Relaxed structures from a DFT study of an O vacancy near the interface of SiO2 on the polar faces of GaN

They can include metastable forms and reference structures, such as a clean host or a free molecule. Learned potentials proposed many of the starting structures, and made any amorphous part.

A periodic cell (Ga158H12N150O145Si66), relaxed in HSE06:
531
Lattice="11.0371 11.4701 0 -11.9201 11.4701 0 0.483 -0.349 25.1699" pbc="T T T"
N -9.174 8.865 0.448
N 2.304 8.867 0.449
N -3.016 7.223 0.514
N -3.464 18.691 0.522
N -6.881 11.133 0.618
N 4.594 11.133 0.619
N -2.094 4.202 0.709
N 3.224 5.75 0.73
N 0.121 6.499 0.733
N -6.063 8.031 0.699
N 5.41 8.03 0.704
N -2.539 15.669 0.716
N 5.809 16.368 0.747
N 2.784 17.219 0.725
N -0.323 17.964 0.733
N -0.765 9.584 0.839
N -5.673 16.366 0.758
N -1.21 21.05 0.834
N -1.164 1.205 0.914
N 1.012 3.486 0.861
N -3.755 10.371 0.86
N 7.721 10.369 0.857
N -10.03 11.945 0.861
N 1.452 11.948 0.857
N -1.605 12.675 0.92
N -4.721 13.412 0.913
N 6.758 13.413 0.904
N 0.569 14.954 0.864
N -7.807 14.208 0.977
N 3.671 14.207 0.974
Ga -7.402 9.367 1.226
Ga 4.072 9.367 1.229
Ga -3.462 5.452 1.267
Ga 1.882 7.081 1.277
Ga -1.221 7.756 1.265
Ga -4.275 8.565 1.333
Ga 7.198 8.564 1.335
Ga -10.449 10.104 1.325
Ga 1.032 10.107 1.328
Ga -3.908 16.918 1.275
Ga 1.441 18.549 1.27
Ga -1.665 19.222 1.261
Ga -2.499 2.451 1.442
Ga 2.766 4.011 1.446
Ga -0.353 4.758 1.373
Ga 4.998 6.218 1.382
Ga -5.16 11.6 1.4
Ga 6.318 11.602 1.392
Ga -8.199 12.37 1.362
Ga 3.279 12.37 1.366
Ga 2.324 15.481 1.442
Ga -0.798 16.224 1.376
Ga 4.56 17.691 1.373
Ga 0.564 1.72 1.505
Ga -2.021 10.906 1.506
Ga 9.456 10.906 1.499
Ga 0.124 13.188 1.51
Ga -2.941 13.917 1.45
Ga -6.039 14.671 1.538
Ga 5.441 14.675 1.526
N -7.383 9.336 3.224
N 4.092 9.334 3.228
N 1.46 18.537 3.25
N -1.669 19.263 3.248
N -0.328 4.744 3.329
N -3.413 5.517 3.257
N -6.486 6.276 3.312
N 4.989 6.272 3.321
N 1.901 7.066 3.259
N -1.223 7.797 3.254
N -4.282 8.555 3.285
N 7.191 8.552 3.285
N -10.454 10.087 3.284
N 1.024 10.089 3.292
N -8.238 12.378 3.34
N 3.238 12.376 3.343
N -0.773 16.209 3.334
N -3.859 16.98 3.264
N 0.586 1.697 3.424
N -2.522 2.458 3.392
N 2.77 3.995 3.377
N -2.056 10.864 3.428
N 9.421 10.864 3.421
N -5.162 11.608 3.358
N 6.314 11.608 3.35
N 0.145 13.164 3.431
N -2.963 13.922 3.401
N 5.433 14.681 3.437
N 2.328 15.466 3.376
N -6.047 14.676 3.45
Ga 0.122 6.543 3.913
Ga -2.966 7.281 3.945
Ga -6.058 8.07 3.923
Ga 5.415 8.066 3.927
Ga -9.125 8.835 3.93
Ga 2.35 8.834 3.939
Ga 2.781 17.264 3.941
Ga -0.318 18.012 3.901
Ga -3.412 18.745 3.939
Ga -1.175 21.028 3.947
Ga -1.186 1.188 4.025
Ga 1.002 3.493 4.002
Ga -2.1 4.261 3.966
Ga -5.156 5.018 3.977
Ga 3.218 5.789 3.954
Ga -0.734 9.56 3.96
Ga -3.836 10.333 3.983
Ga 7.64 10.331 3.971
Ga -6.93 11.097 3.966
Ga 4.549 11.095 3.962
Ga -10.006 11.865 3.967
Ga 1.471 11.864 3.978
Ga -1.628 12.656 4.039
Ga -4.722 13.387 4.024
Ga 6.755 13.389 4.008
Ga -7.833 14.167 4.008
Ga 3.65 14.168 3.997
Ga 0.561 14.959 4.005
Ga -2.546 15.723 3.973
Ga -5.602 16.483 3.987
N 1.003 3.479 5.932
N -2.099 4.263 5.915
N -5.162 5.021 5.922
N 3.233 5.78 5.899
N 0.131 6.543 5.886
N -2.962 7.296 5.907
N -6.04 8.071 5.893
N 5.43 8.063 5.898
N -9.12 8.847 5.889
N 2.354 8.845 5.901
N -0.728 9.577 5.913
N -3.828 10.34 5.936
N 7.643 10.334 5.925
N -6.924 11.106 5.927
N 4.555 11.101 5.924
N -10.02 11.867 5.918
N 1.458 11.867 5.936
N 6.744 13.4 5.942
N 3.652 14.178 5.943
N 0.564 14.946 5.94
N -2.547 15.72 5.925
N -5.61 16.486 5.932
N 2.799 17.258 5.884
N -0.308 18.013 5.87
N -3.41 18.756 5.902
N -1.166 21.043 5.898
N -1.185 1.179 5.97
N -1.623 12.647 5.986
N -4.731 13.4 5.96
N -7.835 14.179 5.956
Ga -2.529 2.469 6.534
Ga -0.324 4.751 6.534
Ga 1.911 7.053 6.51
Ga 9.422 10.835 6.54
Ga 3.224 12.38 6.543
Ga 5.432 14.705 6.546
Ga 2.331 15.487 6.527
Ga -0.772 16.226 6.515
Ga 1.473 18.528 6.495
Ga -1.646 19.278 6.529
Ga 0.603 1.688 6.565
Ga 2.757 4.01 6.556
Ga -3.414 5.529 6.592
Ga -6.48 6.293 6.561
Ga 4.989 6.284 6.572
Ga -1.201 7.814 6.555
Ga -4.279 8.566 6.578
Ga 7.193 8.559 6.567
Ga -7.357 9.326 6.57
Ga 4.118 9.324 6.573
Ga -10.455 10.096 6.57
Ga 1.016 10.092 6.585
Ga -2.055 10.839 6.575
Ga -5.154 11.61 6.574
Ga 6.325 11.613 6.561
Ga -8.263 12.377 6.553
Ga 0.155 13.156 6.584
Ga -2.966 13.926 6.567
Ga -6.053 14.698 6.559
Ga -3.862 16.989 6.595
N 1.935 7.058 8.438
N 1.496 18.535 8.422
N 0.617 1.682 8.522
N 2.727 4.024 8.495
N -0.327 4.735 8.477
N -6.467 6.294 8.521
N 4.997 6.281 8.534
N -1.204 7.83 8.511
N -4.265 8.575 8.539
N 7.205 8.565 8.531
N -7.342 9.326 8.541
N 4.135 9.326 8.548
N -10.454 10.104 8.546
N -2.033 10.836 8.526
N 9.442 10.826 8.488
N -5.144 11.615 8.522
N 6.339 11.62 8.515
N -8.272 12.384 8.5
N 3.227 12.388 8.493
N -2.974 13.914 8.504
N 8.493 13.939 8.46
N -6.064 14.706 8.504
N 5.425 14.715 8.492
N 2.317 15.509 8.46
N -0.781 16.219 8.454
N -1.656 19.287 8.479
N -3.43 5.527 8.555
N 1.017 10.101 8.566
N 0.178 13.16 8.564
N -3.878 16.981 8.56
Ga 0.163 6.542 9.009
Ga 9.837 12.657 9.008
Ga 3.633 14.218 9.042
Ga -0.276 18.021 8.986
Ga -2.095 4.235 9.126
Ga 2.342 8.806 9.143
Ga -6.923 11.146 9.114
Ga 4.566 11.143 9.113
Ga -1.641 12.635 9.104
Ga -4.752 13.417 9.137
Ga 6.739 13.43 9.12
Ga -7.862 14.208 9.056
Ga 0.571 15.002 9.101
Ga -2.537 15.693 9.133
Ga 1.905 20.283 9.139
Ga 0.985 3.476 9.181
Ga 3.222 5.784 9.176
Ga -2.954 7.303 9.206
Ga -6.001 8.045 9.202
Ga 5.469 8.032 9.201
Ga 7.685 10.35 9.157
Ga -3.792 10.356 9.204
Ga -10.004 11.876 9.223
Ga 1.506 11.864 9.192
Ga -5.651 16.461 9.24
Ga 5.84 16.474 9.229
Ga 2.797 17.272 9.151
Ga -3.401 18.761 9.189
Ga -1.166 21.029 9.195
Ga -0.74 9.578 9.271
N 0.228 6.541 10.876
N 9.802 12.668 10.884
N -7.927 14.24 10.937
N 3.573 14.249 10.923
N -0.214 18.03 10.851
N -1.596 12.659 11.029
N -2.111 4.217 11.063
N 3.234 5.78 11.098
N -9.09 8.821 11.09
N 2.389 8.819 11.092
N -3.73 10.386 11.127
N 7.752 10.375 11.103
N -6.946 11.17 11.077
N 4.553 11.163 11.088
N -4.787 13.42 11.078
N 6.698 13.435 11.069
N 0.527 15.022 11.102
N -2.544 15.669 11.074
N 2.815 17.275 11.069
N 0.906 3.444 11.202
N -2.955 7.288 11.182
N -5.983 8.068 11.219
N 5.492 8.057 11.22
N 5.791 16.444 11.241
N -3.403 18.743 11.166
N -1.129 20.971 11.224
N -0.692 9.526 11.3
N -9.987 11.882 11.287
N 1.531 11.902 11.284
N -5.7 16.431 11.253
Ga 0.147 13.203 11.403
Ga -7.331 9.366 11.465
Ga 4.147 9.356 11.459
Ga -0.367 4.859 11.604
Ga -0.804 16.353 11.571
Ga 0.446 1.588 11.681
Ga -1.118 7.626 11.681
Ga 9.546 10.92 11.664
Ga -5.119 11.62 11.717
Ga 6.374 11.638 11.687
Ga -8.166 12.525 11.724
Ga 3.351 12.542 11.733
Ga -2.991 13.881 11.695
Ga 8.493 13.898 11.657
Ga -6.192 14.586 11.709
Ga 5.303 14.609 11.699
Ga 2.33 15.521 11.749
Ga -1.57 19.091 11.653
Ga 2.726 4.009 11.779
Ga -3.443 5.469 11.762
Ga 1.903 7.013 11.78
Ga -3.894 16.922 11.756
Ga 1.468 18.49 11.762
Ga -4.198 8.646 11.887
Ga 7.279 8.626 11.867
Ga 1.103 10.038 11.91
Ga 4.49 17.764 11.944
Ga 0.649 21.507 11.914
Ga 4.917 6.276 11.965
Ga -1.97 10.923 12.003
O -1.288 17.502 13.039
O -0.842 6.033 13.067
O 10.503 11.787 13.173
O -7.063 13.478 13.181
O 4.438 13.499 13.178
H 2.745 3.945 13.308
H 1.685 6.954 13.293
H 2.293 15.394 13.274
H 1.245 18.358 13.269
O -5.429 11.135 13.41
O 6.191 11.283 13.418
O -3.191 13.344 13.416
O 8.492 13.447 13.413
O -3.287 5.289 13.548
O -3.736 16.755 13.543
O -4.1 8.886 13.701
O 7.415 8.935 13.658
O 1.444 9.777 13.67
O 0.925 21.137 13.66
O 4.764 6.405 13.79
O 4.308 17.817 13.766
Si -2.35 12.155 14.124
Si -1.873 5.557 14.242
Si 9.371 12.385 14.238
Si -2.298 16.967 14.209
Si -4.569 10.251 14.442
Si 7.066 10.345 14.381
O 8.479 11.118 14.734
Si -7.005 13.836 14.788
Si 4.512 13.854 14.788
O -5.913 15.055 14.849
O -1.765 15.569 14.8
Si -9.191 9.423 14.942
O 5.623 15.05 14.854
O 2.676 19.504 14.914
O -1.351 4.223 14.965
O 3.096 8.037 14.975
Si 2.347 9.47 14.958
O -8.095 10.628 14.977
O 3.532 10.589 14.962
O -3.275 11.121 14.971
Si 3.904 6.645 15.138
O -1.276 12.95 15.096
Si 3.438 18.089 15.098
O 2.813 5.437 15.317
O -1.872 6.786 15.294
O -8.452 14.327 15.31
O 3.071 14.349 15.31
O 2.322 16.896 15.282
O -2.267 18.154 15.305
O -0.909 1.657 15.455
O 0.532 14.81 15.553
O 0.958 3.478 15.691
O -5.59 10.08 15.699
O 6.091 10.206 15.682
O -6.549 12.593 15.702
O 4.968 12.622 15.713
Si -1.037 14.45 15.713
Si -0.606 3.176 15.936
Si 2.475 3.978 15.926
Si 1.998 15.422 15.872
O -4.13 5.775 16.025
Si -6.879 11.022 15.976
Si 4.727 11.036 15.964
O -4.563 17.235 16.028
Si -5.178 15.716 16.136
Si 6.32 15.721 16.156
O 1.472 9.581 16.298
O 1.006 20.926 16.305
Si -2.989 6.877 16.443
Si -3.404 18.329 16.425
O -6.734 6.703 16.508
O 4.771 6.72 16.552
O 8.176 8.439 16.61
O -4.061 14.673 16.634
O -3.343 8.444 16.672
O 7.442 14.706 16.707
O -1.045 9.822 16.841
O -1.475 21.296 16.878
O -1.602 14.529 17.252
O -6.323 15.834 17.278
O 5.152 15.838 17.275
O -1.154 3.305 17.472
O 2.621 4.058 17.509
Si -2.517 9.586 17.485
Si 0.429 9.566 17.501
Si 8.961 9.574 17.478
O -7.353 10.796 17.501
O 4.235 10.762 17.478
O 2.054 15.533 17.462
Si -0.007 21.008 17.526
O -3.473 10.866 17.693
O 8.039 10.889 17.675
Si 4.789 17.327 17.824
Si 5.261 5.847 17.856
O -2.404 6.396 17.87
Si -3.098 14.534 17.932
O -2.809 17.898 17.86
Si -2.681 3.141 18.048
O 0.497 8.139 18.286
O 0.028 19.603 18.349
O -10.608 10.757 18.518
O 0.824 10.771 18.526
O -4.923 6.342 18.677
O 6.61 6.289 18.693
O -3.394 13.197 18.769
O 8.118 13.216 18.807
Si 2.718 4.812 18.914
O 4.058 5.732 18.925
Si 2.238 16.269 18.87
O 3.564 17.204 18.862
O 9.292 9.111 18.997
O -2.123 9.16 19.005
Si 4.407 11.245 19.012
Si -7.111 11.257 19.03
Si -3.979 11.712 18.985
Si 7.53 11.724 18.984
O -3.463 15.726 18.981
Si -3.761 17.322 19.035
O -3.154 4.291 19.098
Si -3.387 5.898 19.061
O 1.437 5.768 19.165
O -5.565 11.692 19.152
O 5.942 11.711 19.157
O 0.968 17.217 19.19
O -7.982 12.596 19.305
O 3.506 12.57 19.261
Si 0.959 7.259 19.57
Si 0.521 18.711 19.609
O 2.412 15.058 19.902
O 2.814 3.604 19.962
O -7.506 10.008 20.009
O 3.988 10.004 19.993
Si -10.775 11.262 20.056
Si 0.701 11.285 20.063
O 2.24 7.989 20.228
O 1.815 19.435 20.248
O 1.598 1.325 20.317
Si 9.374 10.022 20.339
O -3.38 11.028 20.333
O 8.107 11.014 20.327
O 1.177 12.812 20.302
Si -8.856 13.525 20.309
Si 2.653 13.515 20.271
O -2.916 6.565 20.447
Si -2.089 10.066 20.353
O -3.304 17.944 20.448
O 10.644 11.01 20.457
O -0.834 11.069 20.498
O -0.284 7.093 20.621
O -0.701 18.546 20.679
Si -8.649 9.312 20.937
Si 2.834 9.324 20.923
O -9.864 10.37 21.039
O 1.629 10.392 21.028
Si -1.744 7.322 21.274
Si -2.18 18.753 21.29
O -2.507 20.334 21.447
O -2.041 8.905 21.459
O 3.506 13.639 21.636
O -8.007 13.644 21.678
O -6.575 11.52 22.35
O 3.226 8.898 22.446
O 4.896 11.511 22.352
O -8.253 8.9 22.462
O -1.845 6.744 22.809
Si -7.105 12.954 22.809
Si 4.38 12.956 22.794
O -2.291 18.198 22.83
O -5.757 8.972 23.424
O 5.72 8.97 23.43
O 4.93 4.507 23.509
O 1.12 7.66 23.538
O 4.487 15.968 23.506
O 0.675 19.125 23.544
O -1.681 2.245 23.625
O -3.112 4.416 23.646
O -0.418 4.613 23.554
O 2.335 5.056 23.576
O -5.897 13.73 23.566
O -2.131 13.709 23.634
O 5.592 13.728 23.55
O -0.859 16.071 23.56
O 1.895 16.526 23.573
O -4.505 6.577 23.666
O 6.967 6.575 23.673
O -3.558 15.882 23.656
O 1.125 1.184 23.75
O 4.269 6.932 23.827
O -3.159 8.646 23.842
O 8.32 8.642 23.843
Si 2.301 8.702 23.784
Ga -5.873 10.714 23.789
O -1.567 10.657 23.846
Ga 5.601 10.712 23.792
O 9.907 10.658 23.838
O -4.128 11.23 23.826
O 7.346 11.228 23.824
O 0.679 12.655 23.751
O 3.837 18.396 23.823
Si 1.852 20.169 23.793
Ga 0.771 5.908 23.942
Si -2.951 7.061 23.943
O -9.809 10.206 23.882
O 1.688 10.213 23.875
Ga 0.328 17.371 23.942
O -8.219 12.513 23.969
O 3.252 12.539 23.951
Ga -5.319 15.483 23.974
Ga 6.163 15.482 23.962
Si -3.4 18.527 23.954
Ga -0.621 0.898 24.109
Si -1.681 3.781 24.055
Si 3.781 5.4 24.104
Si -5.739 7.573 24.1
Si 5.733 7.571 24.106
Ga -1.063 12.368 24.115
Si -2.127 15.246 24.062
Si 3.342 16.867 24.1
Si -3.031 10.176 24.262
Si 8.445 10.174 24.259
Si -9.601 11.752 24.275
Si 1.882 11.761 24.269
H 1.505 3.084 25.01
H -0.339 9.356 24.994
H 7.216 13.027 25.05
H 1.059 14.549 25.012
H -0.781 20.821 24.989
H -4.263 13.028 25.059
H -7.242 13.876 25.133
H 4.226 13.87 25.129
